Relaxed point defects in LiAlSi2As4 (I-4)

Each is one defect in a periodic cell, named by the atoms that it adds and removes. Nearby atoms may have rearranged, and its site needn't be the most stable one. Unless it was free, the lattice is the bulk crystal's, which may come from another functional.

One interstitial Al atom (Al7As24Li6Si12, charge +2, atomic moments summing to 0.4 μB), relaxed in r2SCAN:
49
Lattice="2.8183 -8.455 -5.4376 2.8183 8.455 -5.4376 8.455 -2.8183 5.4376" pbc="T T T"
Al 5.646 -2.811 -8.19
Si 8.294 0.008 -8.193
Al 5.635 2.808 -8.152
As 7.014 -1.33 -6.757
As 4.217 1.339 -6.771
As 4.263 -4.268 -6.741
Li 8.45 -2.801 -5.472
Li 2.837 2.847 -5.462
Si 5.661 -5.622 -5.435
Li 2.831 -2.829 -5.429
Si 5.603 0.002 -5.433
Li 8.425 2.835 -5.427
Si 11.251 -0.01 -5.282
As 4.244 -7.016 -4.166
As 6.966 -4.176 -4.109
As 12.567 -4.218 -4.094
As 9.893 -1.455 -4.059
As 4.3 -1.426 -4.096
As 6.963 1.403 -4.119
As 4.324 4.225 -4.122
Al 8.452 -8.457 -2.87
Si 5.633 2.799 -2.756
Al 8.466 -5.461 -2.674
Si 5.632 -2.801 -2.723
Si 11.268 -2.807 -2.695
Al 2.842 -0.012 -2.72
Al 8.422 -0.003 -2.708
Al 8.459 5.478 -2.746
As 4.256 -4.156 -1.352
As 9.88 1.478 -1.357
As 9.873 -9.76 -1.348
As 7.025 -7.145 -1.344
As 9.916 -4.113 -1.257
As 1.385 -1.483 -1.349
As 7.035 -1.5 -1.314
As 4.234 1.512 -1.345
As 6.996 4.122 -1.327
Si 2.781 -2.868 -0.101
Li 5.649 0.029 -0.106
Si 8.496 2.85 -0.08
Si 8.466 -2.792 0.018
Li 11.251 5.581 -0.001
As 7.164 -4.278 1.296
As 9.853 -1.404 1.315
As 9.816 -7.02 1.354
As 4.103 -1.449 1.372
As 7.196 1.475 1.432
Si 8.463 -5.649 2.704
Si 8.619 -0.001 2.723

One interstitial Si atom (Al6As24Li6Si13, charge +4), relaxed in r2SCAN:
49
Lattice="2.8183 -8.455 -5.4376 2.8183 8.455 -5.4376 8.455 -2.8183 5.4376" pbc="T T T"
Al 5.646 -2.807 -8.186
Si 8.183 -0.028 -8.173
As 4.204 1.37 -6.779
As 4.322 -4.238 -6.669
As 6.957 -1.34 -6.717
Li 8.438 -2.794 -5.495
Si 5.714 -5.633 -5.418
Li 2.839 -2.82 -5.417
Si 5.571 0.032 -5.427
Li 2.878 2.894 -5.408
Si 11.235 -0.021 -5.254
As 4.244 -7.039 -4.215
As 6.991 1.409 -4.16
As 12.505 -4.283 -4.071
As 6.984 -4.16 -4.099
As 9.878 -1.476 -4.076
As 4.289 -1.404 -4.097
As 4.402 4.296 -4.094
Si 8.467 -8.485 -3.025
Si 5.662 2.776 -2.774
Al 2.804 -5.649 -2.747
Si 5.636 -2.768 -2.734
Si 11.258 -2.792 -2.683
Al 2.836 -0.004 -2.716
Al 8.414 -0.003 -2.725
Si 11.273 2.799 -2.721
Al 8.427 5.361 -2.703
Al 8.486 -5.346 -2.622
As 7.122 -7.271 -1.508
As 9.775 -9.68 -1.442
As 4.286 -4.175 -1.408
As 1.379 -1.474 -1.355
As 9.889 1.437 -1.357
As 4.251 1.503 -1.354
As 7.036 -1.487 -1.309
As 6.952 4.075 -1.285
As 9.942 -4.061 -1.19
Si 2.805 -2.888 -0.187
Li 5.667 -5.642 -0.066
Li 5.648 0.029 -0.108
Si 8.484 2.804 -0.115
Si 8.459 -2.747 0.047
Li 11.164 5.541 -0.038
As 9.798 -7.007 1.326
As 7.164 -4.275 1.287
As 9.844 -1.359 1.342
As 4.012 -1.536 1.498
As 7.265 1.542 1.587
Si 8.708 0.038 2.809

One interstitial Si atom (Al6As24Li6Si13, charge +3, atomic moments summing to 0.5 μB), relaxed in r2SCAN:
49
Lattice="2.8183 -8.455 -5.4376 2.8183 8.455 -5.4376 8.455 -2.8183 5.4376" pbc="T T T"
Al 5.645 -2.81 -8.194
Si 8.239 -0.007 -8.198
Al 5.628 2.802 -8.16
As 4.21 1.344 -6.774
As 4.295 -4.251 -6.71
As 6.991 -1.337 -6.75
Li 8.445 -2.8 -5.489
Li 2.852 2.861 -5.453
Si 5.685 -5.623 -5.423
Li 2.828 -2.832 -5.423
Si 5.589 0.007 -5.432
Si 11.24 -0.01 -5.266
As 4.237 -7.027 -4.193
As 6.975 -4.164 -4.103
As 12.538 -4.246 -4.093
As 9.885 -1.465 -4.068
As 4.293 -1.424 -4.099
As 6.974 1.4 -4.139
As 4.343 4.241 -4.112
Si 8.45 -8.458 -2.934
Si 5.64 2.781 -2.769
Si 5.634 -2.786 -2.724
Si 11.264 -2.802 -2.694
Al 2.851 -0.01 -2.714
Al 8.413 -0.008 -2.717
Si 11.279 2.803 -2.72
Al 8.451 5.43 -2.737
Al 8.467 -5.402 -2.643
As 9.827 -9.716 -1.397
As 7.057 -7.194 -1.414
As 4.271 -4.167 -1.373
As 9.876 1.457 -1.359
As 1.389 -1.479 -1.349
As 7.032 -1.492 -1.303
As 4.247 1.507 -1.336
As 6.973 4.104 -1.325
As 9.93 -4.089 -1.229
Si 2.781 -2.894 -0.137
Li 5.666 0.044 -0.077
Si 8.488 2.841 -0.109
Li 5.635 -5.629 -0.011
Si 8.471 -2.769 0.031
Li 11.21 5.566 -0.025
As 7.175 -4.276 1.291
As 9.86 -1.385 1.332
As 9.806 -7.019 1.353
As 4.067 -1.474 1.416
As 7.239 1.514 1.525
Si 8.672 0.017 2.759

As in place of one Li atom (Al6As25Li5Si12, charge +2), relaxed in r2SCAN:
48
Lattice="2.8183 -8.455 -5.4376 2.8183 8.455 -5.4376 8.455 -2.8183 5.4376" pbc="T T T"
Al 5.716 -2.859 -8.117
Si 8.469 -0.057 -8.136
Al 5.561 2.853 -8.119
As 4.217 -4.293 -6.76
As 7.071 -1.332 -6.744
As 4.209 1.33 -6.745
Si 5.654 -5.629 -5.494
Li 8.434 -2.85 -5.417
Si 5.639 -0.002 -5.434
Si 11.204 0.06 -5.399
Li 8.443 2.814 -5.416
Si 5.685 5.579 -5.4
As 6.939 -4.247 -4.092
As 4.305 -1.436 -4.13
As 9.921 -1.423 -4.115
As 6.969 1.411 -4.102
As 4.314 4.186 -4.11
As 4.335 -6.994 -4.037
As 12.537 -4.305 -3.992
Al 2.882 0.046 -2.773
Al 8.422 5.607 -2.76
Al 8.461 -5.629 -2.726
Si 5.627 -2.822 -2.726
Si 11.239 -2.761 -2.688
Al 8.435 -0.012 -2.718
Si 5.65 2.805 -2.727
Si 11.236 2.804 -2.743
As 9.743 -9.632 -1.426
As 7 -7.097 -1.354
As 1.551 -1.592 -1.418
As 4.252 -4.175 -1.343
As 9.871 -4.137 -1.33
As 7.016 -1.496 -1.331
As 4.266 1.482 -1.328
As 9.882 1.48 -1.335
As 7.02 4.161 -1.339
Si 8.441 2.808 -0.063
Li 11.263 -5.625 -0.019
Si 8.443 -2.811 -0.011
Li 5.659 0.009 -0.001
Li 11.258 0 0.006
As 9.777 -7.011 1.317
As 7.126 -4.231 1.332
As 4.16 -1.388 1.306
As 9.778 -1.402 1.333
As 7.142 1.418 1.327
Si 8.502 0.043 2.68
As 8.438 -2.831 5.386

As in place of one Li atom (Al6As25Li5Si12, charge +4), loosely relaxed in r2SCAN:
48
Lattice="2.8183 -8.455 -5.4376 2.8183 8.455 -5.4376 8.455 -2.8183 5.4376" pbc="T T T"
As 5.633 0.004 -10.857
Al 5.738 -2.863 -8.106
Si 8.486 -0.099 -8.094
Al 5.526 2.891 -8.097
As 4.206 -4.278 -6.756
As 4.215 1.334 -6.754
As 7.059 -1.347 -6.708
Si 5.667 -5.625 -5.55
Li 8.359 -2.939 -5.355
Si 5.627 0.013 -5.427
Si 11.224 -0.009 -5.322
Si 5.639 5.638 -5.327
As 4.349 -6.982 -4.051
As 12.571 -4.289 -4.066
As 9.889 -1.473 -4.114
As 4.283 -1.425 -4.131
As 6.989 1.437 -4.149
As 4.3 4.185 -4.101
As 6.825 -4.34 -3.978
Al 8.415 -0.009 -2.753
Al 2.884 0.093 -2.784
Si 11.164 2.813 -2.779
Al 8.413 5.536 -2.773
Al 8.503 -5.625 -2.709
Si 5.593 -2.762 -2.702
Si 11.246 -2.743 -2.69
Si 5.667 2.802 -2.75
As 9.835 -9.75 -1.362
As 7.125 -7.189 -1.368
As 1.437 -1.495 -1.37
As 9.887 1.45 -1.372
As 4.156 -4.053 -1.344
As 9.903 -4.145 -1.33
As 7.021 -1.472 -1.334
As 4.292 1.477 -1.338
As 6.995 4.155 -1.325
Li 5.617 -5.65 -0.136
Si 8.457 2.786 -0.133
Li 11.261 -5.63 -0.008
Si 8.456 -2.799 -0.041
Li 5.7 0.049 0.024
Li 11.275 0.018 -0.018
As 9.774 -6.991 1.324
As 7.102 -4.24 1.25
As 4.187 -1.363 1.336
As 9.801 -1.397 1.292
As 7.205 1.458 1.361
Si 8.568 0.023 2.669

As in place of one Li atom (Al6As25Li5Si12, charge -2), loosely relaxed in r2SCAN:
48
Lattice="2.8183 -8.455 -5.4376 2.8183 8.455 -5.4376 8.455 -2.8183 5.4376" pbc="T T T"
Al 5.652 2.693 -8.232
Al 5.7 -2.797 -8.118
Si 8.406 -0.026 -8.146
As 4.355 -4.346 -6.787
As 4.274 1.253 -6.75
As 7.107 -1.384 -6.677
As 12.603 -1.887 -5.953
Li 2.899 2.86 -5.579
Si 5.666 -5.749 -5.4
Li 2.853 -2.99 -5.41
Si 5.647 -0.077 -5.375
Si 5.591 5.624 -5.443
Li 8.458 -2.925 -5.315
Li 8.44 2.845 -5.336
Si 11.119 -0.23 -5.234
As 4.222 -7.245 -4.232
As 12.762 -4.061 -4.097
As 4.288 4.187 -4.082
As 7.027 -4.423 -3.981
As 4.345 -1.55 -4.036
As 6.954 1.368 -4.025
As 9.763 -1.482 -3.805
Si 5.687 -2.957 -2.657
Si 5.632 2.812 -2.683
Al 8.599 -5.98 -2.648
Si 11.262 -2.907 -2.631
Al 2.875 -0.098 -2.635
Al 8.349 0.002 -2.502
As 9.588 -8.809 -2.403
As 7.053 4.266 -1.443
As 9.897 -4.307 -1.279
As 4.178 -4.22 -1.33
As 4.316 1.415 -1.275
As 9.89 1.577 -1.345
As 6.953 -7.232 -1.217
As 6.983 -1.584 -1.169
As 1.298 -1.447 -1.226
Si 8.616 3.111 -0.144
Si 8.528 -2.9 0.024
Li 5.738 0.021 0.228
As 7.434 1.608 1.1
As 10.062 -1.519 1.195
As 9.736 -7.156 1.339
As 4.1 -1.424 1.339
As 7.18 -4.205 1.417
Si 8.858 0.143 2.361
Si 8.529 -5.657 2.703
Al 5.772 -2.666 2.792

As in place of one Li atom (Al6As25Li5Si12, charge +3, atomic moments summing to 0.5 μB), relaxed in r2SCAN:
48
Lattice="2.8183 -8.455 -5.4376 2.8183 8.455 -5.4376 8.455 -2.8183 5.4376" pbc="T T T"
Al 5.725 -2.864 -8.103
Si 8.478 -0.08 -8.109
Al 5.545 2.872 -8.103
As 4.209 -4.29 -6.751
As 7.064 -1.341 -6.722
As 4.213 1.331 -6.747
Si 5.664 -5.623 -5.507
Li 8.407 -2.89 -5.39
Si 5.633 0.005 -5.427
Si 11.219 0.021 -5.363
Si 5.648 5.614 -5.362
As 4.295 -1.43 -4.126
As 9.912 -1.449 -4.112
As 6.978 1.426 -4.125
As 4.301 4.185 -4.101
As 4.349 -6.986 -4.027
As 6.9 -4.273 -4.04
As 12.551 -4.307 -4.025
Al 2.884 0.075 -2.779
Si 11.191 2.806 -2.771
Al 8.414 5.563 -2.778
Al 8.48 -5.627 -2.717
Si 5.614 -2.791 -2.713
Si 11.246 -2.755 -2.685
Al 8.426 -0.011 -2.738
Si 5.657 2.802 -2.736
As 9.786 -9.694 -1.412
As 7.063 -7.145 -1.357
As 1.48 -1.54 -1.404
As 9.885 1.463 -1.357
As 4.197 -4.103 -1.342
As 9.89 -4.144 -1.33
As 7.023 -1.482 -1.332
As 4.277 1.482 -1.327
As 7.01 4.157 -1.333
Li 5.613 -5.646 -0.07
Si 8.447 2.791 -0.098
Li 11.264 -5.627 -0.01
Si 8.455 -2.804 -0.029
Li 5.678 0.024 0.012
Li 11.269 0.012 -0.012
As 11.263 5.635 -0.007
As 9.78 -7.004 1.32
As 7.111 -4.237 1.277
As 4.167 -1.375 1.32
As 9.794 -1.397 1.308
As 7.167 1.434 1.343
Si 8.538 0.033 2.67

As in place of one Li atom (Al6As25Li5Si12, charge +1, atomic moments summing to 0.5 μB), loosely relaxed in r2SCAN:
48
Lattice="2.8183 -8.455 -5.4376 2.8183 8.455 -5.4376 8.455 -2.8183 5.4376" pbc="T T T"
Al 5.662 -2.808 -8.197
Si 8.443 -0.064 -8.164
Al 5.534 2.81 -8.145
As 4.214 -4.274 -6.794
As 7.047 -1.34 -6.773
As 4.18 1.319 -6.74
Si 5.654 -5.593 -5.501
Li 8.451 -2.817 -5.452
Si 5.629 -0.012 -5.44
Si 11.122 0.086 -5.402
Si 5.741 5.476 -5.39
Li 8.455 2.81 -5.322
As 4.334 -6.991 -4.088
As 6.961 -4.206 -4.121
As 12.645 -4.135 -4.142
As 4.298 -1.435 -4.119
As 9.887 -1.413 -4.079
As 6.951 1.388 -4.075
As 4.317 4.162 -4.079
Al 8.439 -5.616 -2.73
Si 5.621 -2.842 -2.728
Si 11.244 -2.8 -2.716
Al 2.849 0.014 -2.731
Al 8.411 -0.026 -2.669
Si 5.638 2.781 -2.694
Si 11.255 2.772 -2.705
Al 8.422 5.627 -2.705
As 9.676 -9.588 -1.371
As 6.928 -7.063 -1.371
As 4.297 -4.277 -1.363
As 1.646 -1.724 -1.413
As 9.859 -4.144 -1.324
As 6.992 -1.526 -1.294
As 4.242 1.467 -1.303
As 9.87 1.471 -1.302
As 7.021 4.141 -1.322
As 0.287 0.186 -0.402
Li 11.257 -5.636 -0.01
Si 8.444 -2.826 0.02
Li 5.662 0.019 0.034
Li 11.246 -0.02 0.039
Si 8.48 2.854 -0.021
As 9.742 -7.025 1.307
As 4.167 -1.425 1.307
As 7.15 1.461 1.332
As 7.14 -4.226 1.406
As 9.753 -1.408 1.378
Si 8.442 0.048 2.709

As in place of one Li atom (Al6As25Li5Si12, charge -1, atomic moments summing to 0.5 μB), loosely relaxed in r2SCAN:
48
Lattice="2.8183 -8.455 -5.4376 2.8183 8.455 -5.4376 8.455 -2.8183 5.4376" pbc="T T T"
Al 5.676 2.714 -8.198
Al 5.668 -2.812 -8.139
Si 8.491 -0.059 -8.106
As 4.278 -4.379 -6.8
As 4.277 1.26 -6.757
As 7.091 -1.393 -6.699
Li 2.901 2.856 -5.583
Li 8.426 2.768 -5.456
Si 5.546 5.661 -5.499
Si 5.655 -5.725 -5.413
Li 2.843 -2.975 -5.39
Si 5.652 -0.064 -5.388
Li 8.464 -2.893 -5.339
Si 11.238 -0.166 -5.131
As 4.307 -7.219 -4.138
As 12.671 -4.087 -4.12
As 4.344 -1.526 -4.053
As 4.285 4.214 -4.116
As 6.996 -4.357 -4.013
As 6.963 1.392 -4.047
As 9.79 -1.463 -3.848
Al 8.509 -5.83 -2.651
Si 5.669 -2.916 -2.66
Al 2.884 -0.068 -2.662
Si 5.65 2.86 -2.72
Si 11.246 -2.871 -2.633
Al 8.363 0.012 -2.545
As 9.533 -9.182 -2.262
As 7.087 4.28 -1.421
As 9.917 -4.289 -1.29
As 4.181 -4.18 -1.32
As 4.319 1.474 -1.309
As 9.869 1.565 -1.314
As 7.06 -7.275 -1.204
As 7.005 -1.568 -1.196
As 1.272 -1.351 -1.227
As 10.169 -10.166 -0.119
Si 8.523 3 -0.082
Si 8.541 -2.899 -0.01
Li 5.696 0.03 0.133
As 10.044 -1.513 1.174
As 7.324 1.513 1.239
As 7.203 -4.331 1.271
As 4.087 -1.427 1.262
As 9.766 -7.079 1.456
Si 8.76 0.004 2.417
Al 5.692 -2.845 2.479
Si 8.496 -5.605 2.762

Li in place of one As atom (Al6As23Li7Si12, charge +2), loosely relaxed in r2SCAN:
48
Lattice="2.8183 -8.455 -5.4376 2.8183 8.455 -5.4376 8.455 -2.8183 5.4376" pbc="T T T"
Al 5.617 -2.867 -8.197
Si 8.509 -0.192 -8.141
Al 5.2 3.099 -7.911
As 4.153 -4.334 -6.841
As 7.015 -1.377 -6.772
As 4.194 1.238 -6.793
Si 5.501 -5.743 -5.538
Li 8.459 -2.887 -5.405
Si 5.646 -0.013 -5.412
Si 11.294 -0.041 -5.413
Li 2.821 2.789 -5.444
Li 8.492 2.75 -5.436
Si 5.62 5.63 -5.411
Li 3.325 -8.054 -5.005
As 6.836 -4.32 -4.167
As 12.681 -4.143 -4.16
As 4.259 -1.433 -4.153
As 9.925 -1.416 -4.106
As 6.963 1.413 -4.092
As 4.318 4.183 -4.109
Li 5.311 -5.974 -2.841
Al 8.485 -5.676 -2.812
Si 11.24 -2.868 -2.774
Si 5.603 -2.801 -2.788
Al 2.797 -0.012 -2.746
Al 8.456 0.005 -2.71
Si 5.64 2.806 -2.71
Al 8.504 5.615 -2.65
As 7.077 -7.207 -1.418
As 4.227 -4.157 -1.353
As 9.83 -4.174 -1.391
As 7.009 -1.511 -1.374
As 4.205 1.467 -1.361
As 1.393 -1.431 -1.255
As 9.908 1.489 -1.338
As 7.04 4.131 -1.32
As 9.964 -9.817 -1.244
Li 11.277 -5.628 -0.097
Li 5.632 0.009 -0.056
Si 8.428 -2.83 -0.044
Si 8.512 2.831 -0.021
As 9.723 -6.905 1.273
As 7.094 -4.222 1.316
As 4.219 -1.444 1.31
As 9.765 -1.43 1.294
As 7.154 1.392 1.255
Si 8.428 -0.036 2.667
Si 8.409 -5.542 2.761

Li in place of one As atom (Al6As23Li7Si12, charge +4), relaxed in r2SCAN:
48
Lattice="2.8183 -8.455 -5.4376 2.8183 8.455 -5.4376 8.455 -2.8183 5.4376" pbc="T T T"
Al 5.605 -2.901 -8.439
Si 8.769 -0.49 -7.739
As 4.661 1.102 -7.26
Al 4.774 3.522 -7.22
As 4.141 -4.245 -6.952
As 7.001 -1.566 -6.789
Si 5.855 -5.351 -5.963
Si 5.687 -0.065 -5.475
Li 8.35 -3.148 -5.261
Si 11.322 -0.02 -5.304
Li 2.933 -8.228 -5.132
As 4.365 4.129 -4.372
As 12.569 -4.22 -4.252
As 9.935 -1.508 -4.153
As 4.231 -1.412 -4.232
As 7.064 1.348 -4.222
As 6.579 -4.611 -3.943
Si 5.744 2.782 -2.908
Al 8.521 -5.754 -2.779
Si 11.247 -2.899 -2.801
Si 5.534 -2.737 -2.808
Al 2.757 0.002 -2.834
Al 8.512 -0.038 -2.775
Li 4.531 -6.263 -2.638
As 4.274 1.48 -1.548
As 9.837 -4.188 -1.377
As 7.017 -1.502 -1.446
As 9.944 1.479 -1.393
As 7.021 4.115 -1.404
As 9.965 -9.724 -1.251
As 7.071 -7.173 -1.281
As 4.235 -4.022 -1.286
As 1.387 -1.328 -1.264
Li 11.299 -0.351 -0.26
Si 8.402 -2.83 -0.089
Li 5.633 0.023 -0.146
Si 8.446 2.752 -0.101
Li 11.224 -5.693 -0.04
Li 5.659 -5.587 0.01
Si 2.842 -2.674 0.021
As 9.747 -1.42 1.219
As 7.11 1.335 1.215
As 7.067 -4.151 1.316
As 4.231 -1.317 1.343
As 9.746 -6.926 1.459
Si 8.43 -0.041 2.593
Si 8.389 -5.464 2.729
Al 5.716 -2.784 2.82

Li in place of one As atom (Al6As23Li7Si12, charge -2), relaxed in r2SCAN:
48
Lattice="2.8183 -8.455 -5.4376 2.8183 8.455 -5.4376 8.455 -2.8183 5.4376" pbc="T T T"
Si 8.324 -0.126 -8.287
Al 5.635 -2.808 -8.235
As 4.171 -4.26 -6.927
As 7.058 -1.473 -6.723
As 4.163 1.275 -6.749
Si 5.301 -5.875 -5.624
Si 5.622 -0.071 -5.492
Si 11.27 -0.008 -5.4
Li 8.396 -2.971 -5.339
Li 3.588 -7.749 -4.838
As 6.754 -4.421 -4.2
As 12.677 -4.094 -4.205
As 4.259 -1.455 -4.155
As 6.995 1.374 -4.19
As 4.343 4.222 -4.162
As 9.928 -1.462 -4.091
Li 5.223 -6.157 -3.136
Al 2.697 -5.784 -2.988
Al 8.342 -5.721 -2.779
Si 5.562 -2.913 -2.794
Al 2.816 0.004 -2.757
Si 5.679 2.803 -2.804
Si 11.253 -2.88 -2.715
Al 8.431 -0.023 -2.74
Si 11.229 2.894 -2.663
As 4.131 -4.239 -1.452
As 4.216 1.558 -1.454
As 7.002 -7.294 -1.405
As 9.78 -4.221 -1.383
As 6.972 -1.551 -1.395
As 7.045 4.148 -1.359
As 9.846 1.503 -1.329
As 10.001 -9.804 -1.195
As 1.4 -1.39 -1.23
Li 5.667 -5.653 -0.096
Li 5.544 0.004 -0.107
Li 11.212 -5.709 -0.041
Si 2.878 -2.83 -0.026
Si 8.409 -2.839 -0.038
Li 11.262 -0.005 -0.006
Si 8.469 2.86 -0.003
As 7.075 1.412 1.248
As 7.081 -4.228 1.342
As 9.726 -1.401 1.294
As 9.68 -6.976 1.395
As 4.206 -1.458 1.36
Si 8.375 0.021 2.673
Al 5.693 -2.79 2.786

Li in place of one As atom (Al6As23Li7Si12, charge -4), loosely relaxed in r2SCAN:
48
Lattice="2.8183 -8.455 -5.4376 2.8183 8.455 -5.4376 8.455 -2.8183 5.4376" pbc="T T T"
Al 5.652 -2.865 -8.1
Si 7.833 0.567 -8.075
As 4.287 1.359 -6.861
As 4.075 -4.227 -6.761
As 7.047 -1.303 -6.748
Si 5.587 -0.052 -5.465
Li 2.876 2.839 -5.476
Li 8.294 -2.989 -5.41
Li 3.083 -8.097 -5.108
Si 4.694 -5.788 -4.976
As 9.948 -1.473 -4.16
As 7.024 1.398 -4.244
As 6.583 -4.421 -4.127
As 12.653 -4.202 -4.125
As 4.234 -1.398 -4.069
As 4.383 4.202 -4.074
Al 3.309 -5.862 -2.806
Al 8.288 -5.642 -2.753
Al 8.475 0.004 -2.803
Si 5.578 -2.825 -2.697
Si 11.29 -2.825 -2.72
Al 2.867 0.111 -2.667
Si 5.723 2.702 -2.749
As 9.796 -4.138 -1.392
As 7.028 -1.437 -1.386
As 9.887 1.516 -1.36
As 4.122 1.75 -1.371
As 7.07 4.154 -1.377
As 9.923 -9.772 -1.272
As 7.007 -7.139 -1.326
As 4.224 -4.104 -1.286
As 1.44 -1.387 -1.201
Li 5.541 0.032 -0.112
Si 8.469 -8.4 0.007
Li 5.702 -5.571 -0.038
Si 8.431 -2.767 -0.03
Si 8.459 2.834 -0.024
Li 11.118 -5.615 0.055
Si 2.922 -2.766 0.105
Li 2.95 0.36 0.332
As 9.765 -1.35 1.326
As 7.043 1.447 1.282
As 7.176 -4.207 1.37
As 9.839 -7.149 1.502
As 4.164 -1.396 1.502
Si 8.527 -5.6 2.728
Al 5.694 -2.784 2.685
Si 8.394 0.079 2.714

Li in place of one As atom (Al6As23Li7Si12, charge +1, atomic moments summing to 0.5 μB), relaxed in r2SCAN:
48
Lattice="2.8183 -8.455 -5.4376 2.8183 8.455 -5.4376 8.455 -2.8183 5.4376" pbc="T T T"
Al 5.632 -2.825 -8.207
Si 8.398 -0.135 -8.178
Al 5.212 3.072 -7.89
As 4.162 -4.283 -6.889
As 4.196 1.213 -6.77
As 7.053 -1.439 -6.717
Si 5.402 -5.764 -5.558
Li 8.455 -2.934 -5.355
Si 5.665 -0.054 -5.416
Si 11.294 -0.041 -5.426
Li 8.514 2.744 -5.44
Li 2.826 2.793 -5.443
Si 5.652 5.639 -5.401
Li 3.397 -7.996 -5.007
As 6.811 -4.358 -4.173
As 12.698 -4.112 -4.18
As 4.261 -1.439 -4.137
As 9.933 -1.421 -4.103
As 6.965 1.408 -4.103
As 4.325 4.2 -4.123
Li 5.303 -6.002 -2.889
Al 8.442 -5.697 -2.803
Si 11.24 -2.873 -2.774
Si 5.612 -2.828 -2.794
Al 2.811 0 -2.739
Al 8.454 0.002 -2.716
Si 5.637 2.812 -2.719
Al 8.508 5.639 -2.65
As 7.068 -7.241 -1.409
As 9.816 -4.185 -1.396
As 7.003 -1.514 -1.372
As 4.192 1.503 -1.364
As 4.238 -4.168 -1.347
As 9.906 1.494 -1.338
As 7.052 4.136 -1.329
As 9.995 -9.807 -1.242
As 1.412 -1.431 -1.248
Li 11.27 -5.632 -0.089
Li 5.6 0.008 -0.067
Si 8.433 -2.828 -0.042
Si 8.515 2.848 -0.017
As 7.139 1.404 1.238
As 9.734 -6.934 1.293
As 7.102 -4.218 1.328
As 4.208 -1.426 1.349
As 9.765 -1.42 1.298
Si 8.421 0 2.659
Si 8.426 -5.545 2.763

Li in place of one As atom (Al6As23Li7Si12, charge +3, atomic moments summing to 0.4 μB), relaxed in r2SCAN:
48
Lattice="2.8183 -8.455 -5.4376 2.8183 8.455 -5.4376 8.455 -2.8183 5.4376" pbc="T T T"
Al 5.63 -2.844 -8.385
Si 8.548 -0.249 -7.973
As 4.627 1.1 -7.232
Al 4.808 3.505 -7.234
As 4.14 -4.244 -6.951
As 7.074 -1.605 -6.745
Si 5.848 -5.347 -5.95
Si 5.699 -0.116 -5.515
Li 8.371 -3.154 -5.261
Si 11.318 -0.016 -5.349
Li 3.032 -8.221 -5.037
As 4.362 4.151 -4.361
As 12.571 -4.217 -4.253
As 9.934 -1.496 -4.165
As 4.229 -1.414 -4.223
As 7.036 1.335 -4.237
As 6.611 -4.588 -3.951
Si 5.732 2.778 -2.916
Si 11.241 -2.889 -2.813
Si 5.542 -2.746 -2.81
Al 2.751 -0.007 -2.82
Al 8.501 -0.035 -2.792
Li 4.575 -6.25 -2.734
Al 8.505 -5.773 -2.744
Al 8.51 5.675 -2.624
As 4.267 1.482 -1.535
As 9.834 -4.178 -1.385
As 7.014 -1.495 -1.441
As 9.93 1.472 -1.393
As 7.02 4.099 -1.405
As 7.061 -7.186 -1.281
As 4.257 -4.041 -1.279
As 1.393 -1.352 -1.256
As 9.988 -9.766 -1.226
Li 11.304 -0.325 -0.242
Si 8.393 -2.836 -0.083
Li 5.6 0.007 -0.122
Si 8.442 2.747 -0.091
Li 11.214 -5.692 -0.036
Li 5.685 -5.614 0.009
Si 2.877 -2.673 0.031
As 9.746 -1.424 1.222
As 7.104 1.327 1.231
As 7.068 -4.158 1.334
As 4.249 -1.345 1.379
As 9.745 -6.949 1.459
Si 8.424 -0.055 2.611
Si 8.393 -5.482 2.726

Li in place of one As atom (Al6As23Li7Si12, charge -1, atomic moments summing to 0.4 μB), relaxed in r2SCAN:
48
Lattice="2.8183 -8.455 -5.4376 2.8183 8.455 -5.4376 8.455 -2.8183 5.4376" pbc="T T T"
Al 5.631 -2.796 -8.253
Si 8.291 -0.124 -8.244
Al 5.43 2.799 -8.212
As 4.169 -4.247 -6.952
As 4.165 1.236 -6.758
As 7.056 -1.494 -6.706
Si 5.311 -5.822 -5.629
Si 5.633 -0.09 -5.472
Si 11.272 -0.03 -5.432
Li 8.424 -2.977 -5.337
Li 3.569 -7.788 -4.88
As 6.775 -4.402 -4.203
As 12.677 -4.087 -4.221
As 4.248 -1.461 -4.151
As 6.969 1.373 -4.164
As 4.325 4.205 -4.163
As 9.924 -1.448 -4.108
Li 5.24 -6.109 -3.098
Al 8.359 -5.727 -2.794
Si 5.584 -2.887 -2.806
Si 11.236 -2.883 -2.753
Al 2.802 -0.008 -2.754
Si 5.647 2.798 -2.782
Al 8.434 -0.02 -2.739
Si 11.244 2.885 -2.677
As 7.009 -7.294 -1.414
As 4.19 -4.217 -1.409
As 9.78 -4.213 -1.402
As 6.975 -1.54 -1.39
As 4.19 1.533 -1.428
As 7.04 4.133 -1.362
As 9.865 1.492 -1.345
As 10.002 -9.811 -1.223
As 1.398 -1.419 -1.238
Li 5.679 -5.693 -0.059
Li 11.228 -5.681 -0.081
Li 5.544 -0.002 -0.094
Si 2.857 -2.837 -0.011
Si 8.413 -2.84 -0.046
Li 11.26 -0.02 -0.019
Si 8.483 2.852 -0.022
As 7.089 1.406 1.227
As 9.706 -6.975 1.333
As 7.09 -4.234 1.333
As 9.734 -1.414 1.292
As 4.184 -1.446 1.361
Si 8.384 0.02 2.656
Al 5.684 -2.803 2.777
